Relaxed surfaces of Pd3ZnO7 (R-3)

Miller indices refer to the conventional cell with roughly a = 8.1 Å, c = 13.6 Å. A slab's termination, or an adsorbate's site, needn't be the most stable one. Unless it was free, the lattice is the bulk crystal's, which may come from another functional.

A (0001) slab (42 O, 18 Pd and 6 Zn atoms), relaxed in r2SCAN:
66
Lattice="8.014 0 0 -4.007 6.9403 0 0 0 26.6763" pbc="T T F"
Zn 0 0 7.557
O 6.146 0.34 7.573
O 1.228 1.447 7.573
O 4.646 5.153 7.573
O 4.007 2.313 7.667
O -1.135 3.295 7.685
O 1.721 4.31 7.685
O -0.586 6.276 7.685
Pd 2.853 0.998 8.656
Pd 5.723 1.972 8.656
Pd 0.579 2.96 8.67
Pd 3.444 3.971 8.656
Pd -1.733 4.959 8.67
Pd 1.154 5.961 8.67
O 4.573 0.663 9.652
O -0.599 1.729 9.694
O 2.295 2.648 9.652
O 5.153 3.629 9.652
O 0 4.627 9.727
O 2.809 5.557 9.694
O -2.21 6.594 9.694
Zn 0 0 10.364
Zn 0 4.627 11.719
O 0 0 12.314
O 0.618 2.861 12.271
O -1.839 4.974 12.271
O 1.22 6.046 12.271
O 2.862 0.983 12.353
O 5.731 1.987 12.353
O 3.427 3.97 12.353
Pd 4.58 0.637 13.335
Pd -0.573 1.677 13.341
Pd 2.268 2.655 13.335
Pd 5.172 3.649 13.335
Pd 2.842 5.605 13.341
Pd -2.268 6.599 13.341
O 6.29 0.326 14.324
O 1.145 1.33 14.324
O 4.587 5.284 14.324
O 4.007 2.313 14.363
O -1.22 3.208 14.405
O 1.839 4.279 14.405
O -0.618 6.393 14.405
Zn 0 4.627 14.958
Zn 4.007 2.313 16.312
O 0 4.627 16.95
O 4.606 0.584 16.982
O -0.566 1.65 17.025
O 2.21 2.66 16.982
O 5.205 3.697 16.982
O 2.861 5.625 17.025
O -2.295 6.605 17.025
Pd 6.298 0.341 18.02
Pd 1.154 1.316 18.02
Pd -1.154 3.292 18.006
Pd 1.733 4.295 18.006
Pd 4.57 5.283 18.02
Pd -0.579 6.293 18.006
O 0 0 19.009
O 0.586 2.978 18.992
O -1.721 4.944 18.992
O 1.135 5.959 18.992
O 2.779 0.866 19.103
O 5.874 1.973 19.103
Zn 4.007 2.313 19.119
O 3.368 4.101 19.103
